Relaxed structures from a DFT study of W at the coincidence interface of Mo(110) with O-terminated α-quartz SiO2(0001)

They can include metastable forms and reference structures, such as a clean host or a free molecule. Learned potentials proposed many of the starting structures, and made any amorphous part.

A periodic cell (Mo100O72Si30W), relaxed in r2SCAN with the first 35 atoms held:
203
Lattice="-5.4572 7.7176 0 -11.8239 -5.1451 0 0.0711 -0.8247 23.7967" pbc="T T T"
Mo -11.497 -1.322 0.016
Mo -6.066 6.372 0.036
Mo -10.755 -3.882 0.142
Mo -14.227 -1.244 0.085
Mo -3.311 -1.147 0.101
Mo -9.755 1.146 0.109
Mo -10.728 4.047 0.104
Mo -8.928 -1.288 0.152
Mo -15.163 1.236 0.177
Mo -4.249 1.394 0.173
Mo -5.194 3.97 0.153
Si -12.531 -2.792 21.05
Si -7.523 -2.19 21.165
Si -2.848 -1.933 21.163
Si -14.877 1.474 21.179
Si -10.098 1.715 21.177
Si -5.642 1.717 21.191
O -11.284 -2.181 21.86
O -13.486 1.748 22.001
O -7.02 1.66 22.048
O -8.462 -3.113 22.134
O -4.182 -2.129 22.053
O -1.855 1.932 22.136
O -6.837 -1.115 22.19
O -10.925 0.724 22.181
O -9.459 2.805 22.216
O -1.784 -1.354 22.317
O -4.506 1.902 22.337
O -16.039 1.476 22.351
Mo -13.236 3.101 23.634
Mo -7.103 0.399 23.694
Mo -1.542 0.508 23.728
Mo -12.432 0.595 23.664
Mo -7.851 2.904 23.659
Mo -5.852 -2.061 23.792
Mo -11.586 2.619 2.143
Mo -11.581 -5.105 2.209
Mo -9.724 -2.566 2.227
Mo -13.322 0.014 2.231
Mo -10.666 0.045 2.244
Mo -7.89 -0.006 2.249
Mo -5.203 0.037 2.209
Mo -14.248 2.586 2.201
Mo -8.794 2.592 2.157
Mo -6.12 2.616 2.205
Mo -3.339 2.594 2.226
Mo -9.715 5.157 2.215
Mo -7.018 5.182 2.211
Mo -12.468 -2.542 2.256
Mo -7.02 -2.511 2.251
Mo -2.427 0.029 2.283
Mo -4.252 5.175 2.264
Mo -9.742 1.32 4.44
Mo -10.623 3.877 4.436
Mo -7.915 3.88 4.448
Mo -10.63 -3.838 4.473
Mo -14.269 -1.254 4.481
Mo -11.543 -1.279 4.481
Mo -6.08 -1.274 4.451
Mo -3.367 -1.255 4.462
Mo -8.834 -1.245 4.465
Mo -15.182 1.317 4.46
Mo -12.447 1.317 4.463
Mo -7.006 1.312 4.452
Mo -4.272 1.311 4.473
Mo -1.542 1.315 4.466
Mo -13.354 3.882 4.454
Mo -5.184 3.875 4.466
Mo -6.085 6.444 4.476
Mo -11.544 -5.101 6.685
Mo -9.725 -2.552 6.699
Mo -7.002 -2.552 6.672
Mo -12.451 -2.543 6.698
Mo -13.362 0.009 6.685
Mo -10.644 0.026 6.7
Mo -7.91 0.017 6.67
Mo -5.178 0.031 6.68
Mo -2.437 0.026 6.696
Mo -14.277 2.597 6.688
Mo -11.551 2.596 6.689
Mo -8.819 2.602 6.68
Mo -6.092 2.604 6.681
Mo -3.357 2.598 6.696
Mo -9.728 5.162 6.685
Mo -6.998 5.174 6.685
Mo -4.262 5.167 6.696
Mo -10.62 -3.812 8.927
Mo -14.285 -1.277 8.941
Mo -6.082 -1.288 8.901
W -3.366 -1.267 8.919
Mo -8.863 -1.237 8.914
Mo -15.181 1.314 8.902
Mo -12.456 1.309 8.884
Mo -9.719 1.308 8.922
Mo -7.018 1.333 8.896
Mo -4.224 1.284 8.9
Mo -10.624 3.87 8.942
Mo -7.926 3.893 8.946
Mo -5.173 3.901 8.936
Mo -6.082 6.461 8.877
Mo -11.567 -1.265 9.019
Mo -1.522 1.323 9
Mo -13.371 3.873 8.951
Mo -5.209 0.031 10.948
Mo -11.536 2.46 10.95
Mo -7.011 5.319 10.946
Mo -11.491 -5.119 11.029
Mo -7.882 0 10.965
Mo -5.973 2.437 11.049
Mo -7.119 -2.398 11.1
Mo -13.419 0.074 11.053
Mo -14.243 2.585 11.142
Mo -4.291 5.196 11.127
Mo -9.57 -2.482 11.232
Mo -10.809 -0.016 11.21
Mo -2.272 0.07 11.161
Mo -3.533 2.54 11.212
Mo -9.762 4.98 11.248
Mo -8.796 2.764 11.258
O -10.198 -4.117 12.516
O -14.702 -0.96 12.505
O -4.118 -0.838 12.501
O -8.937 0.816 12.568
O -12.725 2.721 12.698
O -7.194 2.855 12.716
O -5.807 5.069 12.673
O -5.888 -2.81 12.784
O -0.632 0.111 12.843
O -2.96 1.369 12.824
O -10.167 -1.371 12.88
O -12.437 -0.003 12.866
Si -13.576 -0.764 13.728
Si -9.306 -0.277 13.737
Si -3.68 0.198 13.694
Si -11.942 3.709 13.722
Si -6.464 3.969 13.659
Si -11.166 -4.711 13.763
O -13.04 -2.156 14.294
O -15.745 1.77 14.298
O -8.005 -0.907 14.466
O -10.75 2.951 14.521
O -5.29 3.246 14.496
O -4.928 0.673 14.596
O -2.637 -0.527 14.679
O -7.51 4.62 14.689
O -7.547 -3.456 14.813
O -10.202 0.404 14.885
O -14.189 -0.063 15.04
O -11.496 -3.927 15.136
Si -5.389 1.955 15.459
Si -7.798 -2.063 15.589
Si -15.215 1.032 15.626
Si -10.526 1.793 15.634
Si -8.06 5.847 15.565
Si -12.504 -2.779 15.675
O -4.077 -2.292 16.041
O -6.889 1.719 15.977
O -4.656 5.526 16.392
O -9.117 -2.186 16.484
O -11.858 1.576 16.488
O -11.681 -1.752 16.612
O -6.559 -1.741 16.554
O -1.898 1.825 16.588
O -9.335 2.18 16.648
O -14.42 1.955 16.692
O -4.472 2.246 16.733
O -7.151 6.166 16.851
Si -5.122 -1.979 17.222
Si -7.867 1.901 17.246
Si -10.335 -1.908 17.494
Si -13.043 1.827 17.537
Si -5.691 6.061 17.516
Si -3.101 2.329 17.551
O -4.707 -0.612 17.964
O -11.557 -5.38 18.05
O -14.733 -1.306 18.079
O -7.788 0.555 18.144
O -7.452 3.159 18.169
O -10.55 4.509 18.271
O -10.106 -0.557 18.355
O -12.79 3.202 18.355
O -10.421 -3.125 18.53
O -13.084 0.61 18.596
O -3.242 1.381 18.843
O -5.781 5.082 18.783
Si -10.953 -4.462 19.222
Si -8.78 -0.167 19.204
Si -13.913 -0.59 19.276
Si -4.084 0.079 19.273
Si -11.526 3.672 19.255
Si -6.686 3.898 19.381
O -8.201 -1.512 19.867
O -10.858 2.366 19.912
O -12.973 -1.694 19.953
O -3.006 -0.872 19.982
O -15.191 2.573 20.039
O -5.657 2.94 20.151
O -12.138 -4.149 20.265
O -5.289 0.411 20.302
O -14.862 0.032 20.433
O -8.987 0.826 20.437
O -6.403 -3.13 20.518
O -7.75 4.436 20.473

A periodic cell (Mo100O72Si30W), relaxed in r2SCAN with the first 35 atoms held:
203
Lattice="-5.4572 7.7176 0 -11.8239 -5.1451 0 0.0711 -0.8247 23.7967" pbc="T T T"
Mo -11.497 -1.322 0.016
Mo -6.066 6.372 0.036
Mo -10.755 -3.882 0.142
Mo -14.227 -1.244 0.085
Mo -3.311 -1.147 0.101
Mo -9.755 1.146 0.109
Mo -10.728 4.047 0.104
Mo -8.928 -1.288 0.152
Mo -15.163 1.236 0.177
Mo -4.249 1.394 0.173
Mo -5.194 3.97 0.153
Si -12.531 -2.792 21.05
Si -7.523 -2.19 21.165
Si -2.848 -1.933 21.163
Si -14.877 1.474 21.179
Si -10.098 1.715 21.177
Si -5.642 1.717 21.191
O -11.284 -2.181 21.86
O -13.486 1.748 22.001
O -7.02 1.66 22.048
O -8.462 -3.113 22.134
O -4.182 -2.129 22.053
O -1.855 1.932 22.136
O -6.837 -1.115 22.19
O -10.925 0.724 22.181
O -9.459 2.805 22.216
O -1.784 -1.354 22.317
O -4.506 1.902 22.337
O -16.039 1.476 22.351
Mo -13.236 3.101 23.634
Mo -7.103 0.399 23.694
Mo -1.542 0.508 23.728
Mo -12.432 0.595 23.664
Mo -7.851 2.904 23.659
Mo -5.852 -2.061 23.792
Mo -11.586 2.62 2.143
Mo -11.58 -5.105 2.209
Mo -9.723 -2.566 2.227
Mo -13.321 0.015 2.231
Mo -10.666 0.045 2.244
Mo -7.889 -0.005 2.249
Mo -5.203 0.038 2.209
Mo -14.248 2.586 2.201
Mo -8.794 2.592 2.157
Mo -6.12 2.617 2.205
Mo -3.338 2.595 2.226
Mo -9.715 5.157 2.215
Mo -7.018 5.183 2.21
Mo -12.468 -2.542 2.256
Mo -7.02 -2.511 2.252
Mo -2.427 0.029 2.283
Mo -4.252 5.175 2.264
Mo -9.741 1.321 4.439
Mo -10.622 3.878 4.437
Mo -7.914 3.882 4.447
Mo -10.629 -3.837 4.473
Mo -14.268 -1.253 4.481
Mo -11.542 -1.278 4.481
Mo -6.081 -1.272 4.451
Mo -3.366 -1.255 4.462
Mo -8.833 -1.244 4.466
Mo -15.182 1.318 4.46
Mo -12.447 1.318 4.462
Mo -7.006 1.313 4.45
Mo -4.271 1.312 4.472
Mo -1.542 1.315 4.466
Mo -13.353 3.883 4.454
Mo -5.183 3.876 4.464
Mo -6.085 6.445 4.476
Mo -11.544 -5.099 6.685
Mo -9.724 -2.552 6.699
Mo -7 -2.55 6.672
Mo -12.451 -2.542 6.698
Mo -13.362 0.011 6.684
Mo -10.643 0.027 6.699
Mo -7.91 0.019 6.672
Mo -5.179 0.033 6.678
Mo -2.436 0.028 6.696
Mo -14.277 2.598 6.688
Mo -11.549 2.597 6.689
Mo -8.818 2.605 6.68
Mo -6.09 2.605 6.679
Mo -3.356 2.599 6.696
Mo -9.727 5.165 6.684
Mo -6.996 5.175 6.684
Mo -4.262 5.168 6.695
Mo -10.62 -3.81 8.926
Mo -14.285 -1.275 8.94
Mo -6.075 -1.287 8.904
Mo -3.368 -1.261 8.911
Mo -8.859 -1.239 8.915
Mo -15.183 1.315 8.901
Mo -12.458 1.311 8.883
W -9.72 1.314 8.928
Mo -7.01 1.334 8.892
Mo -4.22 1.281 8.899
Mo -10.625 3.875 8.942
Mo -7.926 3.898 8.946
Mo -5.172 3.902 8.935
Mo -6.084 6.462 8.877
Mo -11.564 -1.261 9.017
Mo -1.519 1.326 9.001
Mo -13.371 3.874 8.95
Mo -5.207 0.032 10.949
Mo -7.01 5.325 10.943
Mo -11.488 -5.117 11.027
Mo -7.882 0.001 10.962
Mo -5.97 2.438 11.046
Mo -11.536 2.466 10.953
Mo -7.118 -2.395 11.102
Mo -13.418 0.076 11.052
Mo -14.244 2.587 11.142
Mo -4.291 5.198 11.127
Mo -9.571 -2.481 11.232
Mo -10.804 -0.015 11.204
Mo -2.266 0.071 11.165
Mo -3.533 2.54 11.21
Mo -8.809 2.762 11.241
Mo -9.778 4.978 11.264
O -10.198 -4.116 12.516
O -14.701 -0.959 12.504
O -4.112 -0.839 12.5
O -8.931 0.815 12.569
O -12.723 2.727 12.696
O -7.196 2.866 12.7
O -5.804 5.076 12.675
O -5.89 -2.801 12.798
O -0.634 0.117 12.84
O -2.961 1.371 12.825
O -10.169 -1.369 12.877
O -12.438 0.001 12.864
Si -13.576 -0.762 13.727
Si -9.307 -0.277 13.736
Si -3.68 0.199 13.694
Si -11.944 3.712 13.727
Si -6.467 3.972 13.653
Si -11.168 -4.708 13.762
O -13.039 -2.152 14.294
O -15.748 1.772 14.298
O -8.009 -0.909 14.468
O -10.755 2.952 14.527
O -5.298 3.245 14.492
O -4.929 0.673 14.594
O -2.638 -0.526 14.681
O -7.517 4.621 14.681
O -7.554 -3.459 14.816
O -10.204 0.405 14.883
O -14.189 -0.06 15.037
O -11.499 -3.925 15.136
Si -5.393 1.954 15.457
Si -7.802 -2.064 15.591
Si -15.216 1.034 15.625
Si -10.528 1.792 15.635
Si -8.062 5.846 15.563
Si -12.506 -2.776 15.674
O -4.079 -2.291 16.04
O -6.891 1.716 15.977
O -4.655 5.526 16.392
O -9.12 -2.184 16.487
O -11.859 1.571 16.492
O -11.684 -1.751 16.614
O -6.561 -1.744 16.554
O -1.901 1.828 16.585
O -9.336 2.179 16.648
O -14.42 1.956 16.692
O -4.475 2.249 16.73
O -7.151 6.161 16.848
Si -5.123 -1.98 17.221
Si -7.869 1.899 17.246
Si -10.338 -1.907 17.496
Si -13.045 1.826 17.538
Si -3.104 2.33 17.55
Si -5.691 6.06 17.515
O -4.709 -0.613 17.964
O -11.562 -5.381 18.05
O -14.735 -1.306 18.081
O -7.791 0.552 18.143
O -7.453 3.156 18.17
O -10.551 4.508 18.27
O -10.111 -0.557 18.36
O -12.791 3.201 18.356
O -10.424 -3.126 18.53
O -13.087 0.61 18.597
O -3.244 1.38 18.84
O -5.782 5.08 18.781
Si -10.955 -4.464 19.222
Si -8.782 -0.168 19.205
Si -13.915 -0.591 19.277
Si -4.085 0.079 19.272
Si -11.527 3.671 19.255
Si -6.686 3.897 19.38
O -8.202 -1.513 19.867
O -10.859 2.366 19.913
O -12.974 -1.695 19.952
O -3.007 -0.872 19.982
O -15.192 2.571 20.037
O -5.657 2.94 20.151
O -12.139 -4.15 20.266
O -5.29 0.411 20.301
O -14.862 0.031 20.436
O -8.987 0.827 20.438
O -6.404 -3.13 20.517
O -7.75 4.436 20.472

A periodic cell (Mo100O72Si30W), relaxed in r2SCAN with the first 35 atoms held:
203
Lattice="-5.4572 7.7176 0 -11.8239 -5.1451 0 0.0711 -0.8247 23.7967" pbc="T T T"
Mo -11.497 -1.322 0.016
Mo -6.066 6.372 0.036
Mo -10.755 -3.882 0.142
Mo -14.227 -1.244 0.085
Mo -3.311 -1.147 0.101
Mo -9.755 1.146 0.109
Mo -10.728 4.047 0.104
Mo -8.928 -1.288 0.152
Mo -15.163 1.236 0.177
Mo -4.249 1.394 0.173
Mo -5.194 3.97 0.153
Si -12.531 -2.792 21.05
Si -7.523 -2.19 21.165
Si -2.848 -1.933 21.163
Si -14.877 1.474 21.179
Si -10.098 1.715 21.177
Si -5.642 1.717 21.191
O -11.284 -2.181 21.86
O -13.486 1.748 22.001
O -7.02 1.66 22.048
O -8.462 -3.113 22.134
O -4.182 -2.129 22.053
O -1.855 1.932 22.136
O -6.837 -1.115 22.19
O -10.925 0.724 22.181
O -9.459 2.805 22.216
O -1.784 -1.354 22.317
O -4.506 1.902 22.337
O -16.039 1.476 22.351
Mo -13.236 3.101 23.634
Mo -7.103 0.399 23.694
Mo -1.542 0.508 23.728
Mo -12.432 0.595 23.664
Mo -7.851 2.904 23.659
Mo -5.852 -2.061 23.792
Mo -11.586 2.619 2.144
Mo -11.58 -5.105 2.209
Mo -9.723 -2.566 2.227
Mo -13.321 0.014 2.231
Mo -10.665 0.045 2.244
Mo -7.889 -0.006 2.249
Mo -5.202 0.037 2.209
Mo -14.248 2.586 2.201
Mo -8.794 2.592 2.156
Mo -6.119 2.616 2.205
Mo -3.338 2.594 2.226
Mo -9.714 5.157 2.215
Mo -7.017 5.182 2.211
Mo -12.468 -2.543 2.256
Mo -7.019 -2.512 2.252
Mo -2.426 0.028 2.283
Mo -4.252 5.175 2.264
Mo -9.741 1.32 4.441
Mo -10.622 3.877 4.437
Mo -7.914 3.88 4.448
Mo -10.629 -3.839 4.474
Mo -14.267 -1.254 4.481
Mo -11.541 -1.278 4.48
Mo -6.079 -1.274 4.451
Mo -3.366 -1.256 4.463
Mo -8.833 -1.245 4.465
Mo -15.181 1.317 4.461
Mo -12.446 1.317 4.462
Mo -7.006 1.312 4.451
Mo -4.27 1.311 4.473
Mo -1.542 1.314 4.465
Mo -13.354 3.882 4.455
Mo -5.182 3.875 4.465
Mo -6.085 6.444 4.476
Mo -11.543 -5.102 6.685
Mo -9.724 -2.552 6.699
Mo -7 -2.551 6.673
Mo -12.449 -2.543 6.698
Mo -13.359 0.01 6.684
Mo -10.642 0.027 6.698
Mo -7.908 0.017 6.671
Mo -5.178 0.032 6.679
Mo -2.434 0.027 6.698
Mo -14.275 2.596 6.688
Mo -11.549 2.597 6.688
Mo -8.818 2.604 6.681
Mo -6.091 2.603 6.68
Mo -3.356 2.597 6.695
Mo -9.726 5.162 6.685
Mo -6.995 5.174 6.684
Mo -4.261 5.166 6.695
Mo -10.617 -3.815 8.927
Mo -14.286 -1.278 8.937
Mo -6.074 -1.289 8.902
Mo -3.366 -1.263 8.913
Mo -8.858 -1.236 8.915
Mo -15.179 1.312 8.901
Mo -12.454 1.309 8.884
Mo -9.717 1.309 8.923
Mo -7.014 1.333 8.895
Mo -4.221 1.28 8.9
Mo -10.623 3.871 8.943
Mo -7.925 3.896 8.946
Mo -5.174 3.901 8.935
Mo -6.082 6.461 8.877
W -11.566 -1.264 9.012
Mo -1.515 1.329 9.006
Mo -13.368 3.874 8.95
Mo -5.207 0.028 10.947
Mo -7.006 5.322 10.944
Mo -11.486 -5.123 11.029
Mo -7.877 0.002 10.965
Mo -13.409 0.066 11.047
Mo -5.97 2.439 11.046
Mo -11.536 2.466 10.95
Mo -7.121 -2.399 11.1
Mo -14.239 2.583 11.141
Mo -4.29 5.195 11.127
Mo -9.576 -2.484 11.228
Mo -10.805 -0.018 11.214
Mo -2.264 0.069 11.166
Mo -3.534 2.537 11.211
Mo -8.798 2.77 11.257
Mo -9.774 4.969 11.265
O -10.196 -4.118 12.515
O -14.697 -0.961 12.501
O -4.113 -0.843 12.498
O -8.93 0.816 12.569
O -12.722 2.72 12.7
O -7.19 2.86 12.71
O -5.802 5.074 12.677
O -5.893 -2.804 12.794
O -0.633 0.117 12.841
O -2.963 1.368 12.825
O -10.164 -1.37 12.879
O -12.434 -0.003 12.865
Si -13.574 -0.763 13.726
Si -9.302 -0.277 13.736
Si -3.681 0.195 13.693
Si -11.944 3.709 13.726
Si -6.461 3.971 13.658
Si -11.166 -4.708 13.762
O -13.04 -2.155 14.294
O -15.747 1.771 14.297
O -8.004 -0.909 14.468
O -10.751 2.952 14.525
O -5.289 3.243 14.495
O -4.931 0.669 14.593
O -2.638 -0.528 14.679
O -7.507 4.619 14.69
O -7.552 -3.46 14.816
O -10.199 0.405 14.883
O -14.189 -0.062 15.036
O -11.495 -3.924 15.135
Si -5.39 1.951 15.457
Si -7.799 -2.065 15.591
Si -15.215 1.032 15.624
Si -10.526 1.792 15.635
Si -8.059 5.846 15.566
Si -12.503 -2.777 15.674
O -4.075 -2.294 16.042
O -6.89 1.718 15.977
O -4.655 5.525 16.391
O -9.117 -2.185 16.487
O -11.859 1.572 16.488
O -11.681 -1.749 16.611
O -6.558 -1.744 16.554
O -1.897 1.826 16.588
O -14.419 1.954 16.69
O -9.336 2.179 16.651
O -4.471 2.241 16.73
O -7.15 6.168 16.85
Si -5.121 -1.981 17.222
Si -7.867 1.9 17.246
Si -10.336 -1.906 17.495
Si -13.043 1.825 17.537
Si -5.69 6.061 17.515
Si -3.101 2.328 17.55
O -4.708 -0.614 17.964
O -11.556 -5.381 18.051
O -14.734 -1.307 18.079
O -7.787 0.554 18.144
O -7.452 3.158 18.169
O -10.549 4.507 18.271
O -10.107 -0.555 18.357
O -12.789 3.2 18.354
O -10.424 -3.124 18.531
O -13.085 0.609 18.595
O -3.242 1.38 18.841
O -5.781 5.081 18.782
Si -10.953 -4.462 19.223
Si -8.78 -0.166 19.205
Si -13.914 -0.591 19.276
Si -4.084 0.079 19.272
Si -11.527 3.671 19.254
Si -6.686 3.898 19.381
O -8.202 -1.512 19.867
O -10.859 2.365 19.913
O -12.974 -1.695 19.953
O -3.006 -0.872 19.982
O -15.19 2.574 20.039
O -5.657 2.94 20.151
O -12.139 -4.15 20.265
O -5.29 0.411 20.301
O -14.863 0.033 20.433
O -8.986 0.828 20.437
O -6.404 -3.13 20.517
O -7.75 4.436 20.472

A periodic cell (Mo100O72Si30W), relaxed in r2SCAN with the first 35 atoms held:
203
Lattice="-5.4572 7.7176 0 -11.8239 -5.1451 0 0.0711 -0.8247 23.7967" pbc="T T T"
Mo -11.497 -1.322 0.016
Mo -6.066 6.372 0.036
Mo -10.755 -3.882 0.142
Mo -14.227 -1.244 0.085
Mo -3.311 -1.147 0.101
Mo -9.755 1.146 0.109
Mo -10.728 4.047 0.104
Mo -8.928 -1.288 0.152
Mo -15.163 1.236 0.177
Mo -4.249 1.394 0.173
Mo -5.194 3.97 0.153
Si -12.531 -2.792 21.05
Si -7.523 -2.19 21.165
Si -2.848 -1.933 21.163
Si -14.877 1.474 21.179
Si -10.098 1.715 21.177
Si -5.642 1.717 21.191
O -11.284 -2.181 21.86
O -13.486 1.748 22.001
O -7.02 1.66 22.048
O -8.462 -3.113 22.134
O -4.182 -2.129 22.053
O -1.855 1.932 22.136
O -6.837 -1.115 22.19
O -10.925 0.724 22.181
O -9.459 2.805 22.216
O -1.784 -1.354 22.317
O -4.506 1.902 22.337
O -16.039 1.476 22.351
Mo -13.236 3.101 23.634
Mo -7.103 0.399 23.694
Mo -1.542 0.508 23.728
Mo -12.432 0.595 23.664
Mo -7.851 2.904 23.659
Mo -5.852 -2.061 23.792
Mo -11.585 2.619 2.143
Mo -11.58 -5.105 2.209
Mo -9.723 -2.566 2.226
Mo -13.321 0.015 2.23
Mo -10.666 0.045 2.244
Mo -7.889 -0.005 2.249
Mo -5.202 0.037 2.209
Mo -14.248 2.586 2.201
Mo -8.794 2.592 2.157
Mo -6.119 2.617 2.205
Mo -3.338 2.595 2.225
Mo -9.714 5.157 2.215
Mo -7.018 5.182 2.21
Mo -12.468 -2.542 2.256
Mo -7.019 -2.511 2.251
Mo -2.426 0.029 2.282
Mo -4.252 5.175 2.264
Mo -9.741 1.321 4.439
Mo -10.622 3.878 4.437
Mo -7.913 3.881 4.447
Mo -10.629 -3.838 4.474
Mo -14.267 -1.253 4.481
Mo -11.542 -1.277 4.48
Mo -6.079 -1.273 4.45
Mo -3.366 -1.255 4.463
Mo -8.834 -1.244 4.465
Mo -15.181 1.318 4.46
Mo -12.446 1.318 4.463
Mo -7.006 1.312 4.45
Mo -4.271 1.312 4.472
Mo -1.541 1.315 4.465
Mo -13.353 3.883 4.454
Mo -5.183 3.875 4.464
Mo -6.084 6.445 4.476
Mo -11.544 -5.099 6.685
Mo -9.723 -2.551 6.698
Mo -6.999 -2.55 6.673
Mo -12.449 -2.542 6.698
Mo -13.36 0.011 6.684
Mo -10.642 0.027 6.7
Mo -7.908 0.019 6.67
Mo -5.178 0.032 6.678
Mo -2.435 0.027 6.695
Mo -14.276 2.599 6.687
Mo -11.55 2.597 6.689
Mo -8.818 2.604 6.68
Mo -6.09 2.604 6.679
Mo -3.354 2.598 6.693
Mo -9.727 5.162 6.683
Mo -6.995 5.174 6.682
Mo -4.261 5.168 6.694
Mo -10.618 -3.812 8.927
Mo -14.285 -1.273 8.939
Mo -6.076 -1.287 8.902
Mo -3.362 -1.26 8.919
Mo -8.861 -1.237 8.915
Mo -15.18 1.316 8.898
Mo -12.456 1.311 8.883
Mo -9.715 1.31 8.922
Mo -7.014 1.332 8.895
Mo -4.222 1.282 8.896
Mo -10.621 3.873 8.942
Mo -7.925 3.894 8.94
Mo -5.168 3.899 8.93
Mo -6.083 6.46 8.874
Mo -11.565 -1.262 9.017
Mo -1.521 1.327 9.001
Mo -13.37 3.875 8.951
Mo -5.2 0.034 10.942
Mo -11.534 2.464 10.948
Mo -6.999 5.303 10.934
Mo -11.487 -5.122 11.024
Mo -7.885 0.003 10.961
Mo -5.97 2.438 11.045
Mo -7.116 -2.394 11.101
Mo -13.416 0.078 11.05
Mo -14.24 2.59 11.142
Mo -4.289 5.202 11.125
Mo -9.57 -2.48 11.232
Mo -10.806 -0.015 11.208
W -2.288 0.074 11.159
Mo -3.523 2.541 11.201
Mo -8.792 2.775 11.262
Mo -9.77 4.965 11.268
O -10.213 -4.121 12.514
O -14.702 -0.964 12.501
O -4.088 -0.839 12.498
O -8.938 0.816 12.567
O -12.72 2.732 12.695
O -7.188 2.851 12.718
O -5.799 5.066 12.672
O -5.885 -2.795 12.798
O -0.654 0.111 12.835
O -2.94 1.352 12.816
O -10.168 -1.371 12.881
O -12.439 0 12.866
Si -13.579 -0.762 13.725
Si -9.307 -0.276 13.736
Si -3.675 0.196 13.702
Si -11.939 3.716 13.725
Si -6.461 3.97 13.658
Si -11.184 -4.714 13.758
O -13.048 -2.154 14.296
O -15.766 1.765 14.296
O -8.007 -0.906 14.467
O -10.749 2.954 14.524
O -5.29 3.251 14.503
O -4.929 0.68 14.586
O -2.638 -0.522 14.696
O -7.51 4.626 14.683
O -7.548 -3.456 14.815
O -10.202 0.406 14.884
O -14.195 -0.058 15.034
O -11.509 -3.929 15.13
Si -5.392 1.957 15.459
Si -7.799 -2.062 15.589
Si -15.222 1.034 15.622
Si -10.527 1.794 15.634
Si -8.06 5.843 15.571
Si -12.509 -2.777 15.674
O -4.078 -2.295 16.042
O -6.892 1.717 15.976
O -4.656 5.523 16.397
O -9.117 -2.186 16.485
O -11.861 1.577 16.486
O -11.68 -1.752 16.609
O -6.56 -1.739 16.553
O -1.9 1.827 16.59
O -14.423 1.959 16.684
O -9.337 2.18 16.651
O -4.475 2.238 16.735
O -7.151 6.158 16.857
Si -5.124 -1.981 17.223
Si -7.868 1.901 17.246
Si -10.336 -1.907 17.494
Si -13.048 1.827 17.533
Si -5.69 6.059 17.52
Si -3.104 2.328 17.554
O -4.707 -0.615 17.965
O -11.559 -5.38 18.05
O -14.738 -1.308 18.081
O -7.788 0.555 18.145
O -7.45 3.159 18.167
O -10.553 4.505 18.27
O -10.107 -0.556 18.355
O -12.794 3.2 18.355
O -10.424 -3.124 18.53
O -13.09 0.609 18.589
O -3.243 1.379 18.845
O -5.78 5.082 18.789
Si -10.954 -4.462 19.223
Si -8.781 -0.167 19.204
Si -13.915 -0.591 19.276
Si -4.085 0.077 19.274
Si -11.529 3.669 19.254
Si -6.686 3.898 19.382
O -8.202 -1.512 19.867
O -10.861 2.365 19.913
O -12.973 -1.694 19.952
O -3.006 -0.873 19.982
O -15.191 2.573 20.038
O -5.657 2.939 20.15
O -12.139 -4.15 20.265
O -5.29 0.41 20.302
O -14.862 0.032 20.434
O -8.987 0.828 20.436
O -6.404 -3.13 20.516
O -7.752 4.435 20.473
